Relaxed structures: Pm-3m NdHg(100) on Ima2 Ba2In2O5(100)

5 cells of NdHg(100) on 2 of Ba2In2O5(100), with [012] along [01-1]; the film is strained by +1.7% and −0.8% in the plane and −0.8% along its normal. The learned potential PET-MAD placed the film on the substrate, for up to three pairs of terminations. DFT then relaxed up to 6 Å on each side of the interface, with the rest of the substrate held and the rest of the film rigid, and the same atoms of each slab alone.

The interface (24 Ba, 20 Hg, 24 In, 20 Nd and 60 O atoms), relaxed in r2SCAN+rVV10:
148
Lattice="5.9602 6.109 0 -5.9602 6.109 0 0 0 56" pbc="T T F"
O -2.957 3.656 7.24
O 3.003 3.656 7.24
In -2.992 5.389 7.941
In 2.968 5.389 7.941
O -3.029 6.492 9.528
O 2.931 6.492 9.528
O -0.178 2.768 10.01
O -0.178 8.877 10.01
Ba -2.915 9.036 10.219
Ba 3.046 9.036 10.219
Ba -0.02 0.22 10.339
Ba -0.02 6.329 10.339
O -4.45 4.612 11.979
O 1.511 4.612 11.979
O -1.506 4.67 12.023
O 4.454 4.67 12.023
In -0.019 3.1 12.058
In -0.019 9.209 12.058
O 1.485 1.521 12.252
In -3.006 6.112 12.287
In 2.954 6.112 12.287
O -1.536 7.619 12.305
O 1.485 7.63 12.252
O 4.424 7.619 12.305
Ba -2.981 3.143 13.976
Ba 2.98 3.143 13.976
Ba 0 6.021 13.976
Ba 0 12.13 13.976
O -0.159 3.382 14.441
O -3.139 5.782 14.441
O 2.821 5.782 14.441
O -0.159 9.491 14.441
O -0.776 0.802 16.331
In 0.152 2.676 16.331
In -2.828 6.488 16.331
In 3.132 6.488 16.331
O -0.776 6.911 16.331
O -3.756 8.362 16.331
O 2.204 8.362 16.331
In 0.152 8.785 16.331
O -0.159 3.382 18.222
O -3.139 5.782 18.222
O 2.821 5.782 18.222
O -0.159 9.491 18.222
Ba -2.981 3.143 18.686
Ba 2.98 3.143 18.686
Ba 0 6.021 18.686
Ba 0 12.13 18.686
O 1.484 1.553 20.369
O -1.497 7.61 20.369
O 4.464 7.61 20.369
O 1.483 7.662 20.369
In -0.029 3.054 20.504
In -3.009 6.109 20.504
In 2.951 6.109 20.504
In -0.029 9.164 20.504
O -1.497 4.608 20.638
O 1.484 4.556 20.638
O 4.464 4.608 20.638
O 1.484 10.665 20.638
Ba -0.001 0.088 22.322
Ba 0 6.197 22.322
Ba -2.981 9.075 22.322
Ba 2.98 9.075 22.322
O -0.159 2.727 22.786
O -3.139 6.436 22.786
O 2.821 6.436 22.786
O -0.159 8.836 22.786
In 0.152 3.433 24.677
O -3.756 3.856 24.677
O 2.204 3.856 24.677
O -0.776 5.307 24.677
In -2.828 5.73 24.677
In 3.132 5.73 24.677
In 0.152 9.543 24.677
O -0.776 11.416 24.677
O -0.159 2.727 26.567
O -3.139 6.436 26.567
O 2.821 6.436 26.567
O -0.159 8.836 26.567
Ba -0.001 0.088 27.031
Ba 0 6.197 27.031
Ba -2.981 9.075 27.031
Ba 2.98 9.075 27.031
O -1.525 4.604 28.745
O 1.454 4.568 28.697
In -0.006 9.188 28.682
In -0.055 3.031 28.848
O 1.455 10.696 28.836
O 1.472 1.555 28.93
In -3.006 6.134 28.903
In 2.965 6.085 28.892
O 4.456 7.578 28.927
O -1.476 10.663 28.892
O -1.452 7.667 28.959
O 1.472 7.706 28.991
Ba -0.012 6.06 30.535
Ba 2.877 3.023 30.727
Ba 2.967 9.147 30.755
Ba 0.064 12.136 30.837
O -0.121 3.165 31.102
O 2.802 5.897 31.054
O -2.973 6.271 31.097
O 0.865 10.012 32.125
In 2.298 5.784 33.076
In -2.184 6.368 33.104
Nd -0.161 3.314 33.272
O 2.164 3.465 33.262
O -2.368 2.574 33.609
Nd 1.718 10.057 34.061
Nd -2.366 9.433 34.907
Nd -0.131 6.307 35.308
Nd 3.66 7.31 35.379
Hg -3.129 6.657 36.321
Hg -0.029 11.655 36.388
Hg 0.975 8.691 36.891
Hg -1.589 3.828 36.961
Hg 2.027 4.972 37.155
Nd 0.854 2.326 38.31
Nd -1.542 9.753 38.648
Nd -3.963 4.945 38.8
Nd -0.448 6.155 38.84
Nd 3.232 7.404 38.866
Hg -1.572 3.686 40.574
Hg 2.004 4.908 40.574
Hg 5.58 6.13 40.574
Hg -2.764 7.351 40.574
Hg 0.812 8.573 40.574
Nd 0.812 2.464 42.459
Nd -3.956 4.908 42.459
Nd -0.38 6.13 42.459
Nd 3.196 7.351 42.459
Nd -1.572 9.795 42.459
Hg -1.578 3.688 44.471
Hg 1.998 4.91 44.471
Hg 5.574 6.132 44.471
Hg -2.77 7.353 44.471
Hg 0.806 8.575 44.471
Nd 0.809 2.457 46.452
Nd -3.96 4.9 46.452
Nd -0.384 6.122 46.452
Nd 3.193 7.344 46.452
Nd -1.575 9.788 46.452
Hg -1.576 3.676 48.278
Hg 2 4.898 48.278
Hg 5.576 6.12 48.278
Hg -2.768 7.342 48.278
Hg 0.808 8.563 48.278

The strained slab of Pm-3m NdHg(100) alone (20 Hg and 20 Nd atoms), relaxed in r2SCAN+rVV10:
40
Lattice="5.9602 6.109 0 -5.9602 6.109 0 0 0 26.88" pbc="T T F"
Nd 0.82 2.367 7.143
Nd -3.948 4.811 7.143
Nd -0.372 6.033 7.143
Nd 3.204 7.255 7.143
Nd -1.564 9.698 7.143
Hg -1.564 3.589 8.719
Hg 2.012 4.811 8.719
Hg 5.588 6.033 8.719
Hg -2.756 7.255 8.718
Hg 0.82 8.477 8.719
Nd 0.82 2.368 10.698
Nd -3.948 4.812 10.698
Nd -0.372 6.033 10.698
Nd 3.204 7.255 10.698
Nd -1.564 9.699 10.698
Hg -1.564 3.59 12.526
Hg 2.012 4.812 12.526
Hg 5.588 6.034 12.526
Hg -2.757 7.256 12.526
Hg 0.82 8.477 12.526
Nd 0.82 2.368 14.411
Nd -3.949 4.812 14.411
Nd -0.372 6.034 14.411
Nd 3.204 7.256 14.411
Nd -1.564 9.699 14.411
Hg -1.571 3.592 16.423
Hg 2.006 4.814 16.423
Hg 5.582 6.036 16.423
Hg -2.763 7.258 16.423
Hg 0.813 8.479 16.423
Nd 0.816 2.361 18.404
Nd -3.952 4.805 18.404
Nd -0.376 6.026 18.404
Nd 3.2 7.248 18.404
Nd -1.568 9.692 18.404
Hg -1.568 3.58 20.231
Hg 2.008 4.802 20.231
Hg 5.584 6.024 20.231
Hg -2.761 7.246 20.231
Hg 0.816 8.468 20.231
